Relaxed point defects in CsCuZnS2 (I-4m2)

Each is one defect in a periodic cell, named by the atoms that it adds and removes. Nearby atoms may have rearranged, and its site needn't be the most stable one. Unless it was free, the lattice is the bulk crystal's, which may come from another functional.

One interstitial H atom (Cs12Cu12HS24Zn12, charge +1), loosely relaxed in r2SCAN+rVV10:
61
Lattice="7.8707 -7.8707 0 9.8384 1.9677 -7.0661 9.8384 1.9677 7.0661" pbc="T T T"
Cs 13.78 -1.985 -7.052
Cs 9.852 1.951 -7.037
S 15.759 -3.956 -4.904
S 11.8 -0.006 -4.898
Zn 11.858 -5.858 -3.554
Cu 13.799 -3.959 -3.556
Cu 17.725 -3.962 -3.551
Zn 15.711 1.895 -3.563
Zn 15.76 -5.922 -3.542
Zn 11.819 -1.976 -3.547
Zn 15.755 -1.995 -3.539
Cu 9.827 -0.033 -3.54
Cu 13.759 -0.043 -3.542
Zn 11.812 1.956 -3.541
S 9.83 -5.895 -2.16
S 13.784 -5.936 -2.187
S 5.917 -2.01 -2.19
S 9.852 -2.013 -2.193
S 13.788 -1.999 -2.188
S 17.728 -1.972 -2.193
S 21.658 -1.972 -2.189
S 9.854 1.945 -2.175
S 13.787 1.947 -2.183
S 17.729 1.93 -2.163
Cs 15.741 -3.927 -0.077
Cs 19.707 -3.895 -0.111
Cs 7.868 -0.058 -0.07
Cs 11.835 -0.084 -0.127
Cs 11.816 -3.967 -0.012
Cs 7.884 -3.947 0.029
Cs 15.75 -0.022 -0.018
Cs 19.681 -0.014 0.024
Cs 23.592 -3.955 0.063
Cs 3.979 -0.022 0.076
S 13.783 -1.981 2.123
S 21.657 -1.97 2.144
H 11.219 1.96 2.116
S 9.87 -5.909 2.172
S 13.828 -5.911 2.162
S 5.904 -1.998 2.151
S 9.847 -1.962 2.15
S 17.718 -1.998 2.152
S 9.842 1.937 2.187
S 17.693 1.945 2.169
S 13.737 1.955 2.165
Cu 11.846 -5.928 3.519
Zn 9.85 -3.944 3.518
Zn 13.743 -3.901 3.506
Cu 7.859 -1.995 3.491
Cu 11.82 -1.998 3.484
Cu 15.743 -1.999 3.488
Cu 19.707 -1.996 3.487
Zn 13.825 -0.074 3.515
Zn 17.729 -0.024 3.516
Cu 15.738 1.925 3.538
Zn 17.712 -3.899 3.581
Zn 9.837 -0.079 3.592
Cu 15.331 -5.926 3.902
Cu 12.274 1.944 3.983
S 15.761 -3.939 4.897
S 11.803 -0.06 4.906

One interstitial H atom (Cs12Cu12HS24Zn12, charge -1), loosely relaxed in r2SCAN+rVV10:
61
Lattice="7.8707 -7.8707 0 9.8384 1.9677 -7.0661 9.8384 1.9677 7.0661" pbc="T T T"
S 15.508 -3.446 -5.215
S 11.774 0.058 -4.833
H 17.206 -5.489 -4.487
Cu 17.503 -3.946 -4.059
Cu 13.925 -4.013 -3.66
Zn 11.884 -5.868 -3.554
Zn 15.689 -1.832 -3.631
Cu 21.599 -3.943 -3.465
Zn 11.834 -1.968 -3.518
Zn 19.669 -1.972 -3.538
Cu 13.735 0.043 -3.5
Cu 17.677 -0.038 -3.517
Zn 16.048 -6.01 -3.415
Cu 9.872 -0.128 -3.378
Zn 11.665 2.026 -3.417
S 13.928 -5.869 -2.268
S 17.686 -2.074 -2.279
S 9.911 -5.939 -2.178
S 5.901 -1.957 -2.171
S 13.786 -1.963 -2.188
S 21.658 -1.949 -2.163
S 17.725 1.959 -2.164
S 9.858 -2.085 -2.138
S 13.798 1.999 -2.136
S 9.996 1.706 -1.824
Cs 7.888 -3.888 -0.043
Cs 11.859 -3.945 -0.017
Cs 15.773 -3.944 -0.047
Cs 19.697 -3.929 0.003
Cs 27.528 -3.927 -0.003
Cs 7.857 -0.022 0.024
Cs 15.766 -0.019 -0.025
Cs 19.657 -0.027 -0.007
Cs 3.95 0.051 0.004
Cs 23.673 -3.899 0.059
Cs 11.906 -0.083 0.081
S 9.864 -5.879 2.179
S 13.768 -5.817 2.193
S 9.839 -1.964 2.187
S 17.699 -2.038 2.173
S 13.803 -1.948 2.202
S 21.623 -1.939 2.177
S 5.884 -1.771 2.188
S 17.736 1.826 2.214
S 9.828 1.954 2.177
S 13.795 1.993 2.169
Zn 17.74 -3.97 3.543
Cu 11.799 -1.98 3.534
Cu 19.665 -2.031 3.528
Zn 17.733 -0.078 3.546
Zn 9.826 0 3.527
Zn 13.792 0.031 3.529
Cu 11.806 1.974 3.5
Cu 15.764 1.974 3.512
Cu 15.726 -5.906 3.552
Zn 13.793 -3.899 3.564
Cu 15.759 -1.966 3.559
Zn 5.884 0.098 3.574
S 15.775 -3.931 4.904
S 11.796 0.026 4.852
Cs 13.625 -1.802 6.976

One interstitial H atom (Cs12Cu12HS24Zn12, atomic moments summing to 0.8 μB), loosely relaxed in r2SCAN+rVV10:
61
Lattice="7.8707 -7.8707 0 9.8384 1.9677 -7.0661 9.8384 1.9677 7.0661" pbc="T T T"
S 15.575 -3.665 -4.983
S 11.785 0.034 -4.858
H 17.345 -5.479 -4.561
Cu 17.571 -4.123 -3.754
Cu 13.803 -4.006 -3.561
Zn 15.67 -1.832 -3.57
Zn 15.845 -5.964 -3.538
Zn 11.831 -5.891 -3.546
Cu 21.648 -3.933 -3.492
Zn 7.886 -1.989 -3.514
Zn 11.812 -1.959 -3.526
Cu 17.7 -0.069 -3.54
Cu 13.751 0.031 -3.51
Zn 11.809 1.972 -3.46
Cu 9.857 -0.038 -3.436
S 17.705 -2.113 -2.31
S 9.873 -5.904 -2.181
S 13.847 -5.908 -2.213
S 5.913 -1.969 -2.171
S 13.763 -1.952 -2.167
S 21.662 -1.944 -2.165
S 17.734 1.926 -2.18
S 9.847 -2.001 -2.149
S 13.811 1.988 -2.137
S 9.913 1.917 -2.01
Cs 7.876 -3.915 -0.003
Cs 11.833 -3.929 -0.011
Cs 15.747 -3.923 -0.006
Cs 19.705 -3.914 0.016
Cs 23.646 -3.914 0.016
Cs 3.949 0.033 -0.005
Cs 7.873 0.002 0.013
Cs 11.841 -0.013 0.036
Cs 15.767 -0.019 -0.018
Cs 19.67 -0.019 -0.01
S 9.87 -5.887 2.203
S 17.709 -5.896 2.18
S 13.773 -5.841 2.192
S 9.845 -1.952 2.166
S 17.705 -1.976 2.175
S 13.789 -1.944 2.177
S 21.633 -1.943 2.184
S 5.89 -1.836 2.174
S 17.723 1.928 2.185
S 13.786 1.984 2.168
Cu 15.741 -5.924 3.54
Zn 9.885 -3.914 3.506
Zn 13.788 -3.894 3.549
Zn 17.724 -3.938 3.533
Cu 11.813 -1.962 3.523
Cu 15.747 -1.974 3.542
Cu 19.664 -1.98 3.53
Zn 9.845 0.002 3.521
Zn 13.791 0.013 3.527
Cu 15.739 1.94 3.516
Cu 11.814 1.976 3.517
Zn 5.913 0.069 3.559
S 15.761 -3.938 4.895
S 11.816 0.012 4.87
Cs 13.724 -1.886 7.029
Cs 9.842 1.966 6.997
